Relaxed structures: I41/a CaMoO4(101) on C2/c BiVO4(11-1)

1 cell of CaMoO4(101) on 1 of BiVO4(11-1), with [010] along [101]; the film is strained by +1.6% and −1.8% in the plane and +0.4% along its normal. The learned potential PET-MAD placed the film on the substrate, for up to three pairs of terminations. DFT then relaxed up to 6 Å on each side of the interface, with the rest of the substrate held and the rest of the film rigid, and the same atoms of each slab alone.

The interface (8 Bi, 8 Ca, 8 Mo, 64 O and 8 V atoms), relaxed in r2SCAN+rVV10:
96
Lattice="5.1177 0 0 2.558 6.3216 0 0 0 50.4" pbc="T T F"
O 5.968 4.453 6.893
Bi 5.084 0.012 7.114
O 4.489 2.168 7.296
O 1.833 1.114 7.751
V 5.01 3.641 7.962
O 3.582 4.681 8.248
O 6.555 6.241 8.963
V 2.586 0.969 9.25
O 5.822 3.413 9.506
O 3.255 2.368 10.02
O 1.401 0.374 10.282
Bi 2.519 4.568 10.352
Bi 5.099 2.014 11.585
O 6.366 6.221 11.723
O 4.398 4.277 11.936
O 1.839 3.327 12.356
V 5.121 5.631 12.734
O 1.292 0.441 13.013
O 3.833 1.874 13.615
V 2.562 3.005 13.894
O 5.844 5.309 14.273
O 3.285 4.359 14.693
O 1.291 2.45 14.919
Bi 5.121 0.347 15.069
Bi 5.12 4.034 16.234
O 3.832 1.93 16.384
O 1.838 0.021 16.61
O 6.955 5.393 17.03
V 2.561 1.375 17.408
O 1.29 2.506 17.688
O 3.831 3.94 18.289
V 2.56 5.071 18.569
O 3.284 1.054 18.947
O 0.713 0.104 19.365
O 6.416 4.506 19.586
Bi 5.121 2.417 19.739
Bi 5.124 6.125 20.904
O 3.821 3.987 21.058
O 1.843 2.073 21.272
O 4.388 1.109 21.743
V 2.557 3.43 22.071
O 6.378 4.553 22.339
O 3.882 6.004 22.963
V 5.134 0.795 23.274
O 3.252 3.144 23.606
O 5.812 2.166 24.035
O 3.928 0.192 24.32
Bi 5.125 4.453 24.288
Ca 2.579 1.829 25.528
O 3.866 6.091 25.718
O 1.777 4.141 26.049
O 4.312 3.297 26.433
Mo 2.573 5.55 26.807
O 3.894 0.458 27.099
O 1.286 1.751 27.641
Mo 5.151 2.961 27.968
O 3.36 5.225 28.364
O 5.93 4.376 28.714
O 3.909 2.401 29.101
Ca 2.59 0.354 29.15
Ca 2.597 4.064 30.346
O 1.297 2.007 30.403
O 4.369 0.04 30.774
O 4.366 5.524 31.153
Mo 5.158 1.45 31.524
O 3.91 2.676 31.842
O 6.415 3.96 32.389
Mo 5.167 5.185 32.707
O 0.841 1.11 33.078
O 3.398 0.273 33.457
O 3.912 4.626 33.834
Ca 2.602 2.568 33.895
O 6.413 4.223 35.146
Ca 2.605 6.28 35.085
O 4.369 2.255 35.523
O 1.808 1.417 35.902
Mo 5.158 3.665 36.273
O 3.91 4.89 36.591
O 6.415 6.174 37.138
Mo 2.609 1.078 37.455
O 5.958 3.325 37.827
O 3.398 2.488 38.206
O 1.359 0.511 38.566
Ca 2.606 4.768 38.659
Ca 5.165 2.21 39.834
O 3.93 0.104 39.915
O 4.363 4.46 40.254
O 1.757 3.614 40.802
Mo 5.186 5.862 40.983
O 1.383 0.791 41.227
O 3.987 2.158 41.996
Mo 2.6 3.239 42.341
O 5.868 5.653 42.583
Ca 5.247 0.601 43.08
O 3.238 4.69 43.097
O 1.573 2.407 43.503

The strained slab of I41/a CaMoO4(101) alone (8 Ca, 8 Mo and 32 O atoms), relaxed in r2SCAN+rVV10:
48
Lattice="5.1177 0 0 2.558 6.3216 0 0 0 32" pbc="T T F"
O 1.082 0.098 6.992
Ca 2.53 1.909 7.399
O 1.977 4.14 7.42
O 4.465 3.185 7.916
Mo 2.616 5.597 8.166
O 3.79 0.363 8.502
O 1.282 1.718 9.257
Mo 5.156 2.971 9.509
O 3.46 5.232 9.704
O 5.978 4.378 10.23
O 3.857 2.408 10.584
Ca 2.612 0.307 10.661
Ca 2.612 4.07 11.833
O 1.298 2.011 11.921
O 4.378 0.032 12.284
O 4.376 5.516 12.663
Mo 5.168 1.441 13.034
O 3.92 2.667 13.352
O 6.425 3.951 13.899
Mo 5.177 5.176 14.217
O 0.851 1.102 14.588
O 3.408 0.265 14.967
O 3.922 4.617 15.344
Ca 2.612 2.56 15.405
Ca 2.614 6.272 16.594
O 6.423 4.215 16.656
O 4.378 2.246 17.032
O 1.818 1.408 17.411
Mo 5.168 3.656 17.782
O 3.92 4.881 18.1
O 6.425 6.165 18.648
Mo 2.618 1.069 18.965
O 5.968 3.316 19.336
O 3.407 2.479 19.715
O 1.369 0.502 20.076
Ca 2.615 4.759 20.169
Ca 5.175 2.201 21.343
O 3.94 0.095 21.425
O 4.373 4.452 21.763
O 1.767 3.605 22.312
Mo 5.195 5.853 22.492
O 1.393 0.782 22.737
O 3.996 2.149 23.506
Mo 2.61 3.23 23.851
O 5.878 5.644 24.093
Ca 5.257 0.593 24.589
O 3.248 4.682 24.607
O 1.583 2.399 25.012
